Relaxed structures from a DFT study of an N vacancy near the interface of amorphous Al2O3 on amorphous Si3N4

They can include metastable forms and reference structures, such as a clean host or a free molecule. Learned potentials proposed many of the starting structures, and made any amorphous part.

A periodic cell (Al104N143O156Si108, charge -1), relaxed in HSE06:
511
Lattice="11 11 0 -11 11 0 0 0 22.616" pbc="T T T"
Si -5.084 12.029 0.02
Si 0.88 6.183 0.147
O 0.13 4.717 0.229
Si 5.84 12.14 0.223
N 6.613 13.681 0.222
O 0.107 15.7 0.225
Si 0.849 17.178 0.156
N 4.484 5.064 0.257
N 4.524 15.843 0.287
N -0.265 1.926 0.413
N 0.143 10.22 0.436
N -0.202 12.919 0.414
N 0.103 21.229 0.441
O 0.012 7.507 0.498
O 0.019 18.524 0.51
Si -4.975 15.435 0.595
N 2.342 3.217 0.734
Si -0.849 8.871 0.707
Al -9.012 9.893 0.729
Si -0.879 19.876 0.71
Al 2.029 9.886 0.755
N 2.308 14.22 0.808
Si 5.998 15.192 0.765
Al -2.197 2.368 0.96
Si -7.802 12.708 1.04
O -2.307 11.574 1.1
O 8.599 11.566 1.102
Si 3.193 12.743 1.083
Al -1.972 13.35 1.092
Si 3.17 4.644 1.244
N 2.177 6.046 1.2
N 2.184 17.027 1.189
N -9.044 11.614 1.3
N 2.004 11.6 1.345
Si 3.15 15.622 1.302
Si 3.293 7.324 1.442
N -4.06 9.122 1.426
N 6.877 9.137 1.364
Si 3.286 18.32 1.416
Si 0.295 0.65 1.509
Si 0.345 11.624 1.51
N -2.251 6.058 1.655
N -4.833 11.656 1.706
N -2.15 17.008 1.694
N 6.069 11.582 1.806
N -8.522 8.693 2.012
Si -3.447 10.724 1.954
Si 7.492 10.692 1.974
N 2.462 8.688 2.054
N -4.573 4.673 2.341
N -1.482 8.992 2.258
N -4.557 15.683 2.298
N -1.51 19.981 2.26
N -6.323 7.019 2.405
N 4.673 7.012 2.436
Si 5.855 8.34 2.523
Si -5.159 8.366 2.539
N -6.957 12.841 2.531
Si -2.383 7.517 2.612
N 4.056 12.887 2.558
Si -2.854 15.725 2.648
Si -2.329 18.462 2.622
N -2.172 3.176 2.676
Si -2.859 4.754 2.66
N -2.125 14.153 2.749
N 3.692 4.464 2.936
Si -5.997 11.452 2.955
N 3.681 15.497 2.986
N -0.102 0.328 3.142
Si 5.117 5.438 3.14
N 4.836 9.592 3.131
N -6.178 9.651 3.057
N -0.053 11.317 3.142
Si 4.895 11.4 3.051
Si 5.101 16.474 3.174
N 7.101 7.477 3.333
N -3.935 7.491 3.363
Si -7.821 9.342 3.435
Si 3.196 9.293 3.47
Si -1.285 10.134 3.582
Si 9.686 10.126 3.58
N -2.886 10.802 3.62
N 8.079 10.776 3.628
Si -7.631 13.924 3.684
Si 3.379 13.945 3.726
N -8.227 10.955 3.894
N 2.87 10.963 3.909
N 1.675 2.518 3.955
N -1.559 7.218 4.048
N 1.694 13.516 3.986
N 0.351 4.945 4.124
Si 1.352 11.845 4.057
Si -9.701 11.851 4.061
N -1.505 18.216 4.055
N 0.37 15.936 4.152
Si -2.142 3.114 4.432
N -2.577 4.975 4.445
N -5.358 11.738 4.508
Si -2.126 14.135 4.484
N -2.574 15.975 4.458
N 5.615 11.728 4.553
Si -0.862 5.835 4.684
Si -3.756 6.441 4.715
Si -0.854 16.822 4.7
Si -3.766 17.429 4.697
N -5.297 5.646 4.794
N -5.301 16.63 4.78
Si 0.708 3.583 4.962
Si 7.219 11.439 4.969
Si -3.76 11.454 4.964
Si 0.719 14.578 4.995
N -8.221 8.812 5.103
N 2.759 8.81 5.125
N -0.957 9.511 5.158
N -0.972 20.512 5.161
N -3.302 13.199 5.31
N 7.686 13.197 5.29
N -6.98 13.787 5.323
N 4.033 13.802 5.355
N -0.766 2.804 5.488
N -0.754 13.815 5.532
Si -1.675 7.988 5.592
Si -8.305 10.51 5.576
Si 2.732 10.503 5.6
Si -1.67 18.978 5.588
N 1.176 11.246 5.681
N -9.855 11.271 5.702
Si -6.106 12.388 5.863
Si 4.9 12.399 5.902
N -3.367 7.477 6.008
N -3.37 18.475 5.988
N -0.74 6.7 6.203
N -0.749 17.69 6.223
N -3.778 10.319 6.329
N 7.206 10.311 6.34
Si 5.201 5.525 6.403
Si -0.112 10.424 6.354
Si 5.206 16.535 6.419
Si -0.133 21.426 6.357
N 1.497 3.733 6.5
Si 2.955 7.838 6.483
N 1.511 14.732 6.528
Si 2.962 18.846 6.47
N -7.186 11.284 6.594
N 3.821 11.293 6.628
Si 3.168 3.438 6.673
N -6.365 7.245 6.717
N 4.628 7.236 6.717
Si 3.178 14.449 6.702
Si -3.823 13.902 6.819
Si 7.186 13.909 6.807
N 3.787 4.952 7.038
Si -3.813 8.68 7.085
Si 7.184 8.668 7.077
N -1.244 11.513 7.054
N 9.732 11.513 7.053
N 3.796 15.963 7.06
Si -0.961 2.175 7.161
N 1.849 6.736 7.232
N -4.961 12.637 7.168
N 6.056 12.647 7.186
Si -0.957 13.178 7.189
N 1.854 17.743 7.231
N -4.72 15.381 7.26
N 6.287 15.386 7.259
Si -2.625 10.703 7.538
Si 8.36 10.695 7.544
Si 0.17 6.512 7.567
N 0.458 9.428 7.62
Si 0.175 17.513 7.575
N 0.447 20.427 7.619
N -2.205 9.006 7.664
N 8.785 8.999 7.672
N -2.372 2.89 7.819
N -7.806 8.988 7.833
N 3.197 8.984 7.841
N -2.38 13.875 7.836
Si 0.881 3.928 8.123
N -7.509 13.526 8.111
N 3.501 13.533 8.134
Si 0.886 14.932 8.145
Si 2.941 5.834 8.233
Si -6.439 8.007 8.236
Si 4.562 7.996 8.239
Si -7.47 11.832 8.197
Si 3.532 11.841 8.225
Si 2.94 16.848 8.242
N 0.257 2.385 8.464
N -0.302 5.076 8.461
N 0.26 13.389 8.488
N -0.3 16.077 8.473
N -4.814 8.441 8.557
N 6.186 8.427 8.557
Si -0.83 8.866 8.615
Si -9.172 9.654 8.624
Si 1.834 9.655 8.632
Si -0.836 19.86 8.615
N -8.95 11.323 8.807
N 2.052 11.325 8.825
Si -4.741 12.113 8.807
Si 6.267 12.121 8.824
N -0.32 7.369 8.969
N 7.611 11.047 9.049
N -3.385 11.051 9.041
Si -4.969 15.067 9.028
Si 6.041 15.071 9.03
N -0.31 18.371 8.977
N 2.149 4.598 9.062
N 2.156 15.61 9.08
N 3.825 6.88 9.385
N -6.232 11.478 9.362
N 4.774 11.489 9.377
N 3.83 17.892 9.387
Si -2.705 3.254 9.476
Si -2.72 14.244 9.489
Si 3.26 3.426 9.58
N -3.493 4.82 9.581
N -4.31 13.55 9.561
N 6.707 13.559 9.57
Si 3.266 14.437 9.6
N -3.505 15.81 9.59
Si 1.188 1.537 9.668
Si 1.192 12.541 9.688
Si -0.41 6.031 9.946
N -1.078 9.802 9.967
N -6.338 15.308 10
N 4.674 15.315 10.006
Si -0.416 17.034 9.954
N -1.083 20.791 9.971
Si -4.803 8.449 10.291
Si 6.194 8.443 10.292
N 1.608 9.15 10.265
N 1.612 20.155 10.261
Si -2.612 10.337 10.429
Si 8.386 10.33 10.431
N 2.34 2.448 10.622
N 2.341 13.457 10.637
Al -7.923 8.13 10.694
Al 3.073 8.12 10.693
N -1.648 3.078 10.816
O -4.694 6.758 10.842
O 6.297 6.754 10.843
N -6.292 9.114 10.845
N 4.702 9.108 10.839
N -1.661 14.074 10.828
Si -3.328 5.747 10.902
O -1.778 6.189 10.918
Si -6.412 10.86 10.938
Si 4.582 10.853 10.943
Si -3.338 16.745 10.904
O -1.791 17.195 10.915
Si 0.303 21.051 10.949
N 0.274 0.838 10.963
Al 4.565 5.808 11.035
Si 0.304 10.052 10.954
N 0.278 11.841 10.981
Al 4.574 16.818 11.033
O 0.719 5.908 11.064
O 0.707 16.91 11.078
N -3.519 9.057 11.195
N 7.477 9.051 11.2
Si -1.159 1.603 11.558
Si -1.157 12.605 11.571
N -2.342 11.436 11.67
N 8.654 11.437 11.664
O 3.432 6.903 11.94
O -7.737 11.116 11.923
O 3.256 11.117 11.921
O 3.44 17.91 11.938
N -5.318 11.443 12.122
N 5.681 11.429 12.122
Al -8.341 12.768 12.306
Al 2.648 12.763 12.319
Al -1.763 4.005 12.42
O -3.327 4.984 12.438
O -0.016 9.59 12.423
Al -1.775 15.007 12.428
O -3.333 15.983 12.44
O -0.009 20.593 12.421
O 4.962 5.188 12.807
Al 0.952 5.8 12.764
O 4.963 16.181 12.803
Al 0.932 16.8 12.776
Al -3.641 11.317 12.891
Al 7.359 11.306 12.886
Al -3.697 8.473 12.973
Al 7.309 8.461 12.977
O -7.007 13.774 13.089
O 3.989 13.771 13.09
O -1.189 2.325 13.174
O -1.182 13.333 13.187
O -0.421 4.702 13.255
O -0.442 15.713 13.268
O 2.003 4.45 13.362
Al -6.252 10.243 13.389
Al 4.757 10.228 13.39
Al 5.344 12.749 13.43
Al -5.652 12.76 13.443
O 1.98 15.444 13.362
O -4.829 7.245 13.475
Al 4.309 7.241 13.47
O 6.173 7.24 13.479
Al -6.691 7.255 13.468
O 1.434 1.706 13.705
O 1.122 7.197 13.701
Al -1.068 9.731 13.715
O 1.425 12.71 13.72
O 1.129 18.193 13.716
Al -1.062 20.72 13.714
Al -4.504 5.494 13.817
O -2.121 8.271 13.795
Al -4.502 16.491 13.827
O -2.118 19.265 13.808
Al 0.647 3.368 13.919
O -7.061 8.862 13.905
O 3.94 8.851 13.899
O 6.624 9.848 13.89
O -4.379 9.858 13.889
O -3.916 12.784 13.924
O 7.079 12.774 13.921
Al 0.616 14.366 13.932
Al 3.678 15.41 13.941
Al 3.699 4.408 13.962
O 8.746 10.906 14.245
O -2.258 10.917 14.255
O -6.521 11.585 14.483
O 4.473 11.578 14.471
O 3.815 6.172 14.787
Al 8.804 12.706 14.836
O 3.811 17.173 14.772
O 0.271 9.863 14.887
Al -2.207 12.719 14.863
O 0.276 20.861 14.887
Al 0.873 8.195 15.017
Al -10.002 11.534 15.049
Al 0.877 19.196 15.028
O -3.132 5.963 15.076
Al 0.985 11.538 15.061
O -5.051 15.271 15.138
O 5.959 15.283 15.149
O -3.132 16.96 15.084
Al -2.183 7.418 15.389
Al -2.186 18.414 15.41
O -2.248 3.413 15.489
O -2.258 14.422 15.525
Al -3.532 10.272 15.563
Al 7.477 10.259 15.558
O -0.5 1.253 15.707
O 0.565 3.552 15.69
O 3.401 3.688 15.68
O -0.508 12.265 15.723
O 0.538 14.575 15.703
O 3.384 14.693 15.664
O -0.478 7.386 15.953
O -0.474 18.394 15.965
O -8.667 11.122 16.108
O 2.331 11.129 16.106
Al -3.526 4.564 16.183
Al 3.088 6.76 16.247
O 2.189 8.28 16.185
Al -6.745 11.256 16.204
Al 4.256 11.258 16.189
Al -3.559 15.569 16.204
Al 3.101 17.77 16.233
O 2.195 19.284 16.196
O -2.895 8.767 16.313
O 8.105 8.768 16.334
O -4.976 10.69 16.44
O 6.034 10.704 16.422
O -2.849 11.866 16.436
O 8.17 11.862 16.425
Al -6.036 14.466 16.547
Al 4.951 14.465 16.503
Al -0.923 3.549 16.648
O 1.734 5.681 16.58
O 1.757 16.695 16.61
Al 1.98 3.933 16.698
Al -0.942 14.565 16.7
Al 1.965 14.94 16.691
O -6.138 12.754 16.903
O 4.876 12.762 16.876
Al 0.153 6.286 17.192
Al 0.167 17.293 17.196
O -1.214 5.161 17.33
Al -8.676 9.717 17.274
Al 2.332 9.714 17.256
Al -4.397 12.308 17.311
Al 6.616 12.303 17.281
Al -1.097 11.817 17.376
Al 9.91 11.792 17.357
O -4.227 14.195 17.363
O 6.809 14.189 17.351
O -1.195 16.188 17.36
O -4.274 16.676 17.509
O -4.197 5.664 17.551
O -7.02 10.098 17.585
O 3.991 10.09 17.553
O 4.158 17.818 17.631
O 4.119 6.832 17.661
O -1.41 2.472 17.969
O -1.403 10.171 18.012
O -1.45 13.478 18.012
O 9.558 10.181 18.064
O -6.477 15.162 18.127
O 4.542 15.158 18.09
Al -5.149 6.961 18.21
Al 5.829 6.979 18.209
Al -2.757 8.927 18.194
Al 8.201 8.948 18.238
O 0.481 0.788 18.345
O 1.487 3.41 18.308
O -4.628 8.588 18.279
O 6.354 8.616 18.292
O 1.47 14.427 18.303
O 0.482 11.805 18.354
O 1.357 9.262 18.601
Al -5.577 10.076 18.625
Al 5.406 10.106 18.624
O 1.335 20.251 18.608
Al 6.298 15.335 18.749
O 0.823 6.423 18.801
O -1.975 7.4 18.763
O -4.295 11.36 18.843
O 6.707 11.381 18.828
Al -4.711 15.367 18.828
O 0.768 17.423 18.83
O -2.038 18.435 18.832
Al 3.675 6.193 19.307
Al -0.021 10.274 19.264
Al 3.663 17.197 19.263
Al -0.024 21.279 19.295
Al 1.46 1.899 19.413
Al -1.82 5.743 19.357
Al 1.45 12.929 19.41
Al -1.787 16.748 19.373
Al -1.797 3.136 19.527
O -3.076 15.532 19.474
O -3.092 4.453 19.593
Al -1.937 14.17 19.566
O -7.76 12.764 19.696
O 3.244 12.811 19.677
Al -7.002 14.344 19.668
Al 4.005 14.376 19.651
O -0.662 4.454 19.762
O -5.625 6.12 19.8
O 5.392 6.153 19.806
O -0.682 15.404 19.821
Al 1.095 4.795 19.919
Al 1.285 7.802 19.854
Al 1.069 15.796 19.937
Al 1.263 18.803 19.878
O 2.929 4.775 19.988
O 3.092 7.7 20.016
O -2.921 9.389 19.983
O 2.929 15.79 19.96
O 3.08 18.682 19.98
O 8.004 9.44 20.089
O -6.499 10.118 20.146
O 4.458 10.231 20.113
O -5.328 14.363 20.211
O 5.689 14.422 20.192
Al -3.096 11.216 20.307
Al 7.895 11.284 20.294
O -0.115 8.768 20.396
O -1.209 11.226 20.444
O 9.779 11.265 20.448
O -2.928 13.046 20.448
O 8.102 13.081 20.367
O -0.146 19.773 20.41
Al -1.759 8.156 20.569
Al -1.792 19.146 20.608
O -9.628 11.495 20.68
O 1.387 11.562 20.698
O 1.027 3.116 20.906
Al -7.702 11.303 20.943
Al 3.3 11.398 20.947
O 1.093 14.149 20.928
O -1.931 6.435 21.061
Al 4.058 8.784 21.147
O -1.863 17.41 21.095
O 1.127 6.299 21.153
Al -6.917 8.671 21.164
Al 7.213 14.405 21.223
O 1.133 17.298 21.17
O 5.824 8.241 21.373
O -5.08 8.007 21.473
Al -4.132 13.905 21.592
Al -0.079 0.511 21.702
O -4.222 10.769 21.73
Al -0.071 11.499 21.692
O -8.185 9.713 21.842
O 6.747 11.077 21.785
Al -5.693 6.3 21.853
Al 5.293 6.532 21.889
O 2.831 9.826 21.855
O -4.171 5.248 22.206
Al -3.926 9.089 22.233
Al 7.04 9.254 22.157
O -2.213 3.738 22.277
O -2.113 8.738 22.267
O -2.148 19.757 22.281
N -6.813 12.082 22.403
N 4.194 12.224 22.397
O -4.176 16.816 22.41
Al -2.296 5.489 22.516
O -7.092 7.44 22.495
O 3.901 7.608 22.548
O -2.472 14.659 22.548
Al -2.409 16.5 22.537
Si 0.816 3.237 22.567
Si 0.842 14.252 22.567
